Relaxed structures: C2/m Ni3Sn4(20-1) on P-3m1 PtS2(0001)

3 cells of Ni3Sn4(20-1) on 8 of PtS2(0001), with [1-32] along [5-4-10]; the film is strained by +3.4% and +1.6% in the plane and −1.3% along its normal. The learned potential PET-MAD placed the film on the substrate, for up to three pairs of terminations. DFT then relaxed up to 6 Å on each side of the interface, with the rest of the substrate held and the rest of the film rigid, and the same atoms of each slab alone.

The interface (27 Ni, 40 Pt, 80 S and 36 Sn atoms), relaxed in r2SCAN+rVV10:
183
Lattice="-1.7781 9.2391 0 -8.8903 -3.0797 0 0 0 50.4" pbc="T T F"
S -7.116 -2.06 7.025
S -8.894 1.02 7.025
S -5.338 1.02 7.025
S -1.782 1.02 7.025
S -7.116 4.1 7.025
S -3.56 4.1 7.025
S -5.338 7.179 7.025
S -1.782 7.179 7.025
Pt -7.116 -0.008 8.261
Pt -3.56 -0.008 8.261
Pt -8.894 3.072 8.261
Pt -5.338 3.072 8.261
Pt -1.782 3.072 8.261
Pt -7.116 6.152 8.261
Pt -3.56 6.152 8.261
Pt -1.782 9.232 8.261
S -8.895 -1.031 9.474
S -5.338 -1.031 9.474
S -7.116 2.048 9.474
S -3.56 2.048 9.474
S -8.894 5.128 9.474
S -5.338 5.128 9.474
S -1.782 5.128 9.474
S -3.56 8.208 9.474
S -7.112 -2.053 12.108
S -8.89 1.027 12.108
S -5.334 1.027 12.108
S -1.778 1.027 12.108
S -7.112 4.106 12.108
S -3.556 4.106 12.108
S -5.334 7.186 12.108
S -1.778 7.186 12.108
Pt -7.112 0 13.333
Pt -3.556 0 13.333
Pt 0 0 13.333
Pt -8.89 3.08 13.333
Pt -5.334 3.08 13.333
Pt -1.778 3.08 13.333
Pt -7.112 6.159 13.333
Pt -3.556 6.159 13.333
S -8.89 -1.027 14.558
S -5.334 -1.027 14.558
S -7.112 2.053 14.558
S -3.556 2.053 14.558
S -8.89 5.133 14.558
S -5.334 5.133 14.558
S -1.778 5.133 14.558
S -3.556 8.213 14.558
S -7.112 -2.053 17.201
S -8.89 1.027 17.201
S -5.334 1.027 17.201
S -1.778 1.027 17.201
S -7.112 4.106 17.201
S -3.556 4.106 17.201
S -5.334 7.186 17.201
S -1.778 7.186 17.201
Pt -7.112 0 18.426
Pt -3.556 0 18.426
Pt 0 0 18.426
Pt -8.89 3.08 18.426
Pt -5.334 3.08 18.426
Pt -1.778 3.08 18.426
Pt -7.112 6.159 18.426
Pt -3.556 6.159 18.426
S -8.89 -1.027 19.651
S -5.334 -1.027 19.651
S -7.112 2.053 19.651
S -3.556 2.053 19.651
S -8.89 5.133 19.651
S -5.334 5.133 19.651
S -1.778 5.133 19.651
S -3.556 8.213 19.651
S -7.112 -2.053 22.295
S -8.89 1.027 22.295
S -5.334 1.027 22.295
S -1.778 1.027 22.295
S -7.112 4.106 22.295
S -3.556 4.106 22.295
S -5.334 7.186 22.295
S -1.778 7.186 22.295
Pt -7.112 0 23.52
Pt -3.556 0 23.52
Pt 0 0 23.52
Pt -8.89 3.08 23.52
Pt -5.334 3.08 23.52
Pt -1.778 3.08 23.52
Pt -7.112 6.159 23.52
Pt -3.556 6.159 23.52
S -8.89 -1.027 24.745
S -5.334 -1.027 24.745
S -7.112 2.053 24.745
S -3.556 2.053 24.745
S -8.89 5.133 24.745
S -5.334 5.133 24.745
S -1.778 5.133 24.745
S -3.556 8.213 24.745
S -1.786 1.077 27.205
S -7.048 -2.049 27.331
S -5.396 7.113 27.25
S -1.685 7.101 27.314
S -3.574 4.038 27.397
S -8.851 1.114 27.507
S -5.393 1.07 27.462
S -7.14 4.027 27.538
Pt -10.66 6.147 28.414
Pt -3.548 -0.023 28.451
Pt -3.558 6.124 28.476
Pt -1.786 3.074 28.601
Pt -7.11 6.153 28.616
Pt -7.069 0.021 28.69
Pt -5.345 3.042 28.732
Pt -8.92 3.09 28.811
S -8.895 -1.077 29.623
S -3.551 8.205 29.558
S -5.293 5.159 29.803
S -5.175 -1.037 29.879
S -3.432 1.894 29.912
S -9.085 5.177 29.961
S -1.889 5.214 29.962
S -7.21 2.098 30.326
Ni -4.468 -1.224 31.952
Ni -2.417 5.81 32.003
Sn -9.181 -1.492 32.053
Ni -2.91 1.384 32.142
Sn -3.979 3.751 32.05
Sn -7.246 5.639 32.052
Ni -7.797 0.931 32.168
Ni -9.828 5.361 32.188
Sn -3.641 8.109 32.184
Ni -6.537 3.171 32.322
Ni -6.798 -1.48 32.988
Sn -5.374 0.917 33.039
Ni -1.461 3.645 32.997
Ni -4.875 5.988 33.043
Sn -9.023 2.998 33.085
Sn -2.914 5.25 34.538
Sn -6.487 7.334 34.533
Sn -8.264 0.066 34.556
Sn -2.41 2.068 34.721
Sn -5.908 4.186 34.712
Sn -9.484 6.147 34.722
Sn -5.269 1.202 36.006
Sn -8.799 3.245 36.028
Sn -3.474 8.39 36.08
Ni -0.314 1.543 36.406
Ni -3.866 3.604 36.404
Ni -7.419 5.661 36.407
Ni -4.227 -1.12 36.797
Ni -7.783 0.934 36.797
Ni -2.449 6.066 36.797
Ni -2.821 1.298 37.19
Ni -6.377 3.351 37.19
Ni -9.933 5.404 37.19
Sn -6.753 -1.386 37.52
Sn -1.419 3.747 37.52
Sn -4.975 5.8 37.52
Sn -0.767 0.756 38.822
Sn -4.323 2.809 38.822
Sn -7.879 4.863 38.822
Sn -3.728 -0.26 39.075
Sn -7.284 1.793 39.075
Sn -1.95 6.926 39.075
Sn -6.64 -1.197 40.563
Sn -1.306 3.936 40.563
Sn -4.862 5.989 40.563
Ni -5.24 1.224 40.661
Ni -8.796 3.277 40.661
Ni -3.462 8.41 40.661
Ni -0.307 1.559 41.171
Ni -3.863 3.612 41.171
Ni -7.419 5.665 41.171
Ni -4.193 -1.066 41.467
Ni -7.749 0.987 41.467
Ni -2.415 6.12 41.467
Sn -2.843 1.278 41.834
Sn -6.399 3.331 41.834
Sn -9.955 5.384 41.834
Sn -5.681 0.464 43.226
Sn -9.237 2.517 43.226
Sn -3.903 7.65 43.226
Sn -8.636 -0.547 43.431
Sn -3.301 4.586 43.431
Sn -6.857 6.639 43.431

The strained slab of C2/m Ni3Sn4(20-1) alone (27 Ni and 36 Sn atoms), relaxed in r2SCAN+rVV10:
63
Lattice="-1.7781 9.2391 0 -8.8903 -3.0797 0 0 0 25.6" pbc="T T F"
Sn -9.135 -1.418 7
Sn -3.8 3.715 7
Sn -7.356 5.769 7
Ni -4.27 -1.204 7.452
Ni -7.827 0.847 7.452
Ni -2.491 5.981 7.452
Ni -2.798 1.345 7.623
Ni -6.354 3.399 7.623
Ni -9.91 5.451 7.623
Sn -5.372 0.994 7.907
Sn -8.927 3.047 7.907
Sn -3.594 8.179 7.907
Ni -6.804 -1.487 8.096
Ni -1.469 3.646 8.096
Ni -5.025 5.7 8.096
Sn -8.281 0.06 9.732
Sn -2.946 5.193 9.732
Sn -6.503 7.247 9.732
Sn -2.353 2.115 9.957
Sn -5.909 4.169 9.957
Sn -9.465 6.221 9.957
Sn -5.257 1.189 11.082
Sn -8.813 3.243 11.082
Sn -3.479 8.375 11.083
Ni -9.187 -1.51 11.634
Ni -3.853 3.623 11.634
Ni -7.409 5.676 11.634
Ni -4.225 -1.123 11.975
Ni -7.781 0.931 11.975
Ni -2.447 6.063 11.975
Ni -2.819 1.295 12.367
Ni -6.375 3.348 12.367
Ni -9.932 5.401 12.367
Sn -6.751 -1.389 12.697
Sn -1.417 3.744 12.697
Sn -4.973 5.797 12.697
Sn -0.765 0.753 13.999
Sn -4.321 2.807 13.999
Sn -7.877 4.86 13.999
Sn -3.726 -0.263 14.253
Sn -7.282 1.79 14.253
Sn -1.948 6.923 14.253
Sn -6.638 -1.2 15.741
Sn -1.304 3.933 15.741
Sn -4.86 5.986 15.741
Ni -5.238 1.221 15.838
Ni -8.794 3.274 15.838
Ni -3.46 8.407 15.838
Ni -0.305 1.556 16.349
Ni -3.861 3.609 16.349
Ni -7.418 5.662 16.349
Ni -4.191 -1.069 16.645
Ni -7.747 0.984 16.645
Ni -2.413 6.117 16.645
Sn -2.841 1.275 17.012
Sn -6.397 3.328 17.012
Sn -9.953 5.382 17.012
Sn -5.679 0.461 18.404
Sn -9.236 2.514 18.404
Sn -3.901 7.647 18.404
Sn -8.634 -0.55 18.608
Sn -3.299 4.583 18.608
Sn -6.856 6.636 18.608

The interface (27 Ni, 40 Pt, 80 S and 36 Sn atoms), relaxed in r2SCAN+rVV10:
183
Lattice="-1.7781 9.2391 0 -8.8903 -3.0797 0 0 0 51.2" pbc="T T F"
S -7.116 -2.06 6.774
S -8.894 1.02 6.774
S -5.338 1.02 6.774
S -1.782 1.02 6.774
S -7.116 4.1 6.774
S -3.56 4.1 6.774
S -5.338 7.179 6.774
S -1.782 7.179 6.774
Pt -7.116 -0.008 8.01
Pt -3.56 -0.008 8.01
Pt -8.894 3.072 8.01
Pt -5.338 3.072 8.01
Pt -1.782 3.072 8.01
Pt -7.116 6.152 8.01
Pt -3.56 6.152 8.01
Pt -1.782 9.232 8.01
S -8.895 -1.031 9.223
S -5.338 -1.031 9.223
S -7.116 2.048 9.223
S -3.56 2.048 9.223
S -8.894 5.128 9.223
S -5.338 5.128 9.223
S -1.782 5.128 9.223
S -3.56 8.208 9.223
S -7.112 -2.053 11.857
S -8.89 1.027 11.857
S -5.334 1.027 11.857
S -1.778 1.027 11.857
S -7.112 4.106 11.857
S -3.556 4.106 11.857
S -5.334 7.186 11.857
S -1.778 7.186 11.857
Pt -7.112 0 13.082
Pt -3.556 0 13.082
Pt 0 0 13.082
Pt -8.89 3.08 13.082
Pt -5.334 3.08 13.082
Pt -1.778 3.08 13.082
Pt -7.112 6.159 13.082
Pt -3.556 6.159 13.082
S -8.89 -1.027 14.307
S -5.334 -1.027 14.307
S -7.112 2.053 14.307
S -3.556 2.053 14.307
S -8.89 5.133 14.307
S -5.334 5.133 14.307
S -1.778 5.133 14.307
S -3.556 8.213 14.307
S -7.112 -2.053 16.95
S -8.89 1.027 16.95
S -5.334 1.027 16.95
S -1.778 1.027 16.95
S -7.112 4.106 16.95
S -3.556 4.106 16.95
S -5.334 7.186 16.95
S -1.778 7.186 16.95
Pt -7.112 0 18.175
Pt -3.556 0 18.175
Pt 0 0 18.175
Pt -8.89 3.08 18.175
Pt -5.334 3.08 18.175
Pt -1.778 3.08 18.175
Pt -7.112 6.159 18.175
Pt -3.556 6.159 18.175
S -8.89 -1.027 19.401
S -5.334 -1.027 19.401
S -7.112 2.053 19.401
S -3.556 2.053 19.401
S -8.89 5.133 19.401
S -5.334 5.133 19.401
S -1.778 5.133 19.401
S -3.556 8.213 19.401
S -7.112 -2.053 22.044
S -8.89 1.027 22.044
S -5.334 1.027 22.044
S -1.778 1.027 22.044
S -7.112 4.106 22.044
S -3.556 4.106 22.044
S -5.334 7.186 22.044
S -1.778 7.186 22.044
Pt -7.112 0 23.269
Pt -3.556 0 23.269
Pt 0 0 23.269
Pt -8.89 3.08 23.269
Pt -5.334 3.08 23.269
Pt -1.778 3.08 23.269
Pt -7.112 6.159 23.269
Pt -3.556 6.159 23.269
S -8.89 -1.027 24.494
S -5.334 -1.027 24.494
S -7.112 2.053 24.494
S -3.556 2.053 24.494
S -8.89 5.133 24.494
S -5.334 5.133 24.494
S -1.778 5.133 24.494
S -3.556 8.213 24.494
S -7.066 -2.048 27.119
S -8.896 1.011 27.112
S -7.094 4.071 27.143
S -1.82 7.199 27.118
S -5.326 1.022 27.154
S -1.796 0.99 27.151
S -3.563 4.109 27.165
S -5.36 7.199 27.158
Pt -7.113 -0.004 28.348
Pt -8.898 3.069 28.315
Pt -10.653 6.16 28.34
Pt -3.574 0.005 28.4
Pt -5.328 3.074 28.393
Pt -1.784 3.05 28.355
Pt -7.115 6.143 28.367
Pt -3.58 6.169 28.371
S -8.882 -1.032 29.603
S -5.368 -1.046 29.626
S -7.13 2.048 29.594
S -3.554 2.054 29.65
S -8.894 5.105 29.595
S -1.781 5.107 29.555
S -3.547 8.234 29.598
S -5.334 5.15 29.659
Sn -6.046 0.493 31.984
Sn -9.641 2.612 32.012
Sn -4.567 7.363 31.981
Sn -9.222 -0.819 33.102
Sn -3.904 4.288 33.128
Sn -7.49 6.336 33.147
Ni -2.588 6.633 33.528
Ni -4.314 -0.527 33.577
Ni -7.863 1.538 33.553
Ni -2.904 1.92 33.79
Ni -6.467 3.981 33.82
Ni -10.025 6.026 33.807
Ni -6.874 -0.847 34.227
Ni -1.538 4.285 34.235
Ni -5.133 6.294 34.326
Sn -1.853 -0.372 34.482
Sn -5.4 1.718 34.578
Sn -8.97 3.765 34.605
Sn -4.816 -1.384 35.902
Sn -8.372 0.674 35.888
Sn -3.039 5.804 35.894
Sn -7.77 -2.372 36.148
Sn -2.427 2.751 36.141
Sn -6.004 4.785 36.179
Sn -1.796 -0.257 37.481
Sn -5.352 1.796 37.481
Sn -8.908 3.849 37.481
Ni -9.28 -0.884 37.81
Ni -3.945 4.249 37.81
Ni -7.501 6.302 37.81
Ni -4.321 -0.526 38.203
Ni -7.877 1.528 38.203
Ni -2.543 6.66 38.203
Ni -2.915 1.892 38.596
Ni -6.472 3.945 38.596
Ni -10.028 5.998 38.596
Sn -6.847 -0.792 38.926
Sn -1.513 4.341 38.926
Sn -5.069 6.394 38.926
Sn -0.866 1.34 40.225
Sn -4.422 3.393 40.225
Sn -7.978 5.446 40.225
Sn -3.833 0.316 40.481
Sn -7.389 2.369 40.481
Sn -2.055 7.502 40.481
Sn -6.769 -0.665 41.945
Sn -1.435 4.468 41.945
Sn -4.991 6.521 41.945
Ni -1.77 -0.218 42.056
Ni -5.326 1.835 42.056
Ni -8.882 3.889 42.056
Ni -9.293 -0.929 42.565
Ni -3.959 4.204 42.565
Ni -7.515 6.257 42.565
Ni -4.308 -0.508 42.851
Ni -7.864 1.545 42.851
Ni -2.53 6.678 42.851
Sn -2.958 1.833 43.225
Sn -6.514 3.886 43.225
Sn -10.07 5.939 43.225
Sn -5.911 0.823 44.466
Sn -9.467 2.876 44.466
Sn -4.133 8.009 44.466

The strained slab of C2/m Ni3Sn4(20-1) alone (27 Ni and 36 Sn atoms), relaxed in r2SCAN+rVV10:
63
Lattice="-1.7781 9.2391 0 -8.8903 -3.0797 0 0 0 25.6" pbc="T T F"
Sn -6.194 0.346 6.512
Sn -9.751 2.398 6.512
Sn -4.415 7.532 6.512
Sn -9.244 -0.83 7.794
Sn -3.909 4.302 7.794
Sn -7.466 6.356 7.794
Ni -4.349 -0.565 8.127
Ni -7.904 1.488 8.127
Ni -2.571 6.622 8.127
Ni -2.916 1.917 8.416
Ni -6.472 3.97 8.416
Ni -10.028 6.023 8.416
Ni -6.881 -0.845 8.891
Ni -1.546 4.289 8.892
Ni -5.103 6.341 8.891
Sn -1.879 -0.393 9.095
Sn -5.435 1.66 9.095
Sn -8.991 3.713 9.094
Sn -4.818 -1.377 10.508
Sn -8.374 0.676 10.508
Sn -3.039 5.809 10.508
Sn -7.775 -2.387 10.756
Sn -2.441 2.745 10.756
Sn -5.997 4.799 10.756
Sn -1.802 -0.265 12.079
Sn -5.358 1.789 12.079
Sn -8.914 3.842 12.079
Ni -9.286 -0.891 12.408
Ni -3.951 4.242 12.408
Ni -7.507 6.295 12.408
Ni -4.327 -0.533 12.801
Ni -7.883 1.52 12.801
Ni -2.549 6.653 12.801
Ni -2.921 1.884 13.194
Ni -6.478 3.937 13.194
Ni -10.034 5.991 13.194
Sn -6.853 -0.799 13.524
Sn -1.519 4.333 13.524
Sn -5.075 6.386 13.524
Sn -0.872 1.333 14.823
Sn -4.428 3.386 14.823
Sn -7.984 5.439 14.823
Sn -3.839 0.309 15.079
Sn -7.395 2.362 15.079
Sn -2.061 7.495 15.079
Sn -6.775 -0.672 16.544
Sn -1.441 4.461 16.544
Sn -4.997 6.514 16.544
Ni -1.776 -0.225 16.654
Ni -5.332 1.828 16.654
Ni -8.888 3.881 16.654
Ni -9.299 -0.936 17.163
Ni -3.965 4.197 17.163
Ni -7.521 6.25 17.163
Ni -4.314 -0.516 17.449
Ni -7.87 1.538 17.449
Ni -2.536 6.67 17.449
Sn -2.964 1.826 17.823
Sn -6.52 3.879 17.823
Sn -10.077 5.932 17.823
Sn -5.917 0.815 19.064
Sn -9.473 2.868 19.064
Sn -4.139 8.001 19.064

The interface (27 Ni, 40 Pt, 80 S and 36 Sn atoms), relaxed in r2SCAN+rVV10:
183
Lattice="-1.7781 9.2391 0 -8.8903 -3.0797 0 0 0 50.4" pbc="T T F"
S -7.116 -2.06 6.744
S -8.894 1.02 6.744
S -5.338 1.02 6.744
S -1.782 1.02 6.744
S -7.116 4.1 6.744
S -3.56 4.1 6.744
S -5.338 7.179 6.744
S -1.782 7.179 6.744
Pt -7.116 -0.008 7.981
Pt -3.56 -0.008 7.981
Pt -8.894 3.072 7.981
Pt -5.338 3.072 7.981
Pt -1.782 3.072 7.981
Pt -7.116 6.152 7.981
Pt -3.56 6.152 7.981
Pt -1.782 9.232 7.981
S -8.895 -1.031 9.194
S -5.338 -1.031 9.194
S -7.116 2.048 9.194
S -3.56 2.048 9.194
S -8.894 5.128 9.194
S -5.338 5.128 9.194
S -1.782 5.128 9.194
S -3.56 8.208 9.194
S -7.112 -2.053 11.827
S -8.89 1.027 11.827
S -5.334 1.027 11.827
S -1.778 1.027 11.827
S -7.112 4.106 11.827
S -3.556 4.106 11.827
S -5.334 7.186 11.827
S -1.778 7.186 11.827
Pt -7.112 0 13.052
Pt -3.556 0 13.052
Pt 0 0 13.052
Pt -8.89 3.08 13.052
Pt -5.334 3.08 13.052
Pt -1.778 3.08 13.052
Pt -7.112 6.159 13.052
Pt -3.556 6.159 13.052
S -8.89 -1.027 14.278
S -5.334 -1.027 14.278
S -7.112 2.053 14.278
S -3.556 2.053 14.278
S -8.89 5.133 14.278
S -5.334 5.133 14.278
S -1.778 5.133 14.278
S -3.556 8.213 14.278
S -7.112 -2.053 16.921
S -8.89 1.027 16.921
S -5.334 1.027 16.921
S -1.778 1.027 16.921
S -7.112 4.106 16.921
S -3.556 4.106 16.921
S -5.334 7.186 16.921
S -1.778 7.186 16.921
Pt -7.112 0 18.146
Pt -3.556 0 18.146
Pt 0 0 18.146
Pt -8.89 3.08 18.146
Pt -5.334 3.08 18.146
Pt -1.778 3.08 18.146
Pt -7.112 6.159 18.146
Pt -3.556 6.159 18.146
S -8.89 -1.027 19.371
S -5.334 -1.027 19.371
S -7.112 2.053 19.371
S -3.556 2.053 19.371
S -8.89 5.133 19.371
S -5.334 5.133 19.371
S -1.778 5.133 19.371
S -3.556 8.213 19.371
S -7.112 -2.053 22.014
S -8.89 1.027 22.014
S -5.334 1.027 22.014
S -1.778 1.027 22.014
S -7.112 4.106 22.014
S -3.556 4.106 22.014
S -5.334 7.186 22.014
S -1.778 7.186 22.014
Pt -7.112 0 23.239
Pt -3.556 0 23.239
Pt 0 0 23.239
Pt -8.89 3.08 23.239
Pt -5.334 3.08 23.239
Pt -1.778 3.08 23.239
Pt -7.112 6.159 23.239
Pt -3.556 6.159 23.239
S -8.89 -1.027 24.465
S -5.334 -1.027 24.465
S -7.112 2.053 24.465
S -3.556 2.053 24.465
S -8.89 5.133 24.465
S -5.334 5.133 24.465
S -1.778 5.133 24.465
S -3.556 8.213 24.465
S -7.121 -2.043 27.094
S -8.926 1.034 27.11
S -5.359 1.018 27.129
S -1.811 1.025 27.102
S -7.111 4.113 27.114
S -3.57 4.108 27.074
S -5.363 7.194 27.086
S -1.745 7.169 27.067
Pt -7.152 0.013 28.335
Pt -3.562 -0.008 28.344
Pt -0.006 -0.002 28.288
Pt -8.896 3.086 28.338
Pt -5.349 3.077 28.327
Pt -1.805 3.086 28.323
Pt -7.13 6.153 28.329
Pt -3.556 6.165 28.269
S -5.311 5.136 29.531
S -3.537 8.209 29.546
S -8.934 -1.033 29.555
S -5.372 -1.033 29.573
S -3.573 2.049 29.589
S -7.124 2.055 29.609
S -8.915 5.141 29.572
S -1.801 5.152 29.56
Sn -8.831 0.803 32.034
Sn -3.724 6.014 32.077
Sn -6.681 4.528 32.243
Sn -6.474 7.588 32.163
Sn -8.218 -2.367 32.338
Sn -2.861 2.95 32.372
Sn -2.223 -0.121 33.731
Sn -5.832 1.888 33.718
Sn -9.392 3.959 33.701
Ni -4.484 4.268 33.949
Ni -0.856 2.269 33.988
Ni -7.974 6.343 33.958
Ni -4.788 -0.408 34.346
Ni -8.35 1.659 34.363
Ni -3.004 6.792 34.385
Ni -3.408 1.965 34.786
Ni -6.962 4.046 34.89
Ni -10.502 6.097 34.868
Sn -7.331 -0.742 35.009
Sn -2.023 4.431 35.046
Sn -5.55 6.418 35.072
Sn -1.347 1.445 36.435
Sn -4.908 3.473 36.429
Sn -8.459 5.539 36.435
Sn -4.303 0.415 36.705
Sn -7.858 2.478 36.727
Sn -2.523 7.624 36.736
Sn -7.237 -0.535 38.013
Sn -1.903 4.597 38.013
Sn -5.459 6.651 38.013
Ni -2.26 -0.144 38.342
Ni -5.816 1.909 38.342
Ni -9.372 3.963 38.342
Ni -0.873 2.276 38.735
Ni -4.429 4.33 38.735
Ni -7.985 6.383 38.735
Ni -4.816 -0.43 39.128
Ni -8.373 1.623 39.128
Ni -3.038 6.755 39.128
Sn -3.393 2.012 39.554
Sn -6.949 4.065 39.554
Sn -10.506 6.118 39.554
Sn -6.3 1.1 40.768
Sn -9.856 3.153 40.768
Sn -4.522 8.286 40.768
Sn -9.267 0.06 40.974
Sn -3.933 5.193 40.974
Sn -7.489 7.246 40.974
Ni -7.211 -0.485 42.62
Ni -1.877 4.648 42.62
Ni -5.433 6.701 42.62
Sn -8.639 -2.954 42.692
Sn -3.305 2.179 42.692
Sn -6.861 4.232 42.692
Ni -2.309 -0.206 43.115
Ni -5.865 1.848 43.115
Ni -9.421 3.901 43.115
Ni -0.861 2.305 43.214
Ni -4.417 4.359 43.214
Ni -7.973 6.412 43.214
Sn -4.88 -0.555 43.726
Sn -8.436 1.498 43.726
Sn -3.102 6.631 43.726

The strained slab of C2/m Ni3Sn4(20-1) alone (27 Ni and 36 Sn atoms), relaxed in r2SCAN+rVV10:
63
Lattice="-1.7781 9.2391 0 -8.8903 -3.0797 0 0 0 25.6" pbc="T T F"
Sn -5.329 -1.359 6.959
Sn -8.89 0.7 6.959
Sn -3.569 5.838 6.959
Sn -8.332 -2.436 7.124
Sn -2.997 2.7 7.125
Sn -6.558 4.743 7.12
Sn -2.27 -0.148 8.559
Sn -5.827 1.904 8.561
Sn -9.383 3.957 8.562
Ni -0.922 2.187 8.875
Ni -4.479 4.238 8.874
Ni -8.036 6.291 8.873
Ni -4.784 -0.396 9.245
Ni -8.341 1.657 9.246
Ni -3.006 6.79 9.245
Ni -3.418 1.969 9.749
Ni -10.531 6.077 9.75
Sn -7.363 -0.758 9.776
Ni -6.973 4.025 9.752
Sn -2.03 4.376 9.776
Sn -5.586 6.428 9.774
Sn -1.362 1.424 11.325
Sn -4.918 3.477 11.325
Sn -8.474 5.531 11.325
Sn -4.318 0.406 11.605
Sn -7.873 2.46 11.605
Sn -2.54 7.592 11.605
Sn -7.243 -0.544 12.897
Sn -1.909 4.589 12.897
Sn -5.465 6.642 12.897
Ni -2.266 -0.153 13.226
Ni -5.822 1.901 13.226
Ni -9.378 3.954 13.226
Ni -0.879 2.268 13.619
Ni -4.435 4.321 13.619
Ni -7.991 6.374 13.619
Ni -4.823 -0.439 14.012
Ni -8.379 1.614 14.012
Ni -3.045 6.747 14.012
Sn -3.4 2.003 14.438
Sn -6.956 4.056 14.438
Sn -10.512 6.109 14.438
Sn -6.306 1.091 15.652
Sn -9.863 3.144 15.652
Sn -4.528 8.277 15.652
Sn -9.273 0.051 15.858
Sn -3.939 5.184 15.858
Sn -7.495 7.237 15.858
Ni -7.217 -0.494 17.504
Ni -1.883 4.639 17.504
Ni -5.439 6.692 17.504
Sn -8.645 -2.963 17.575
Sn -3.311 2.17 17.575
Sn -6.867 4.223 17.575
Ni -2.315 -0.215 17.999
Ni -5.872 1.839 17.999
Ni -9.428 3.892 17.999
Ni -0.867 2.296 18.097
Ni -4.423 4.35 18.097
Ni -7.979 6.403 18.097
Sn -4.886 -0.564 18.61
Sn -8.442 1.489 18.61
Sn -3.108 6.622 18.61
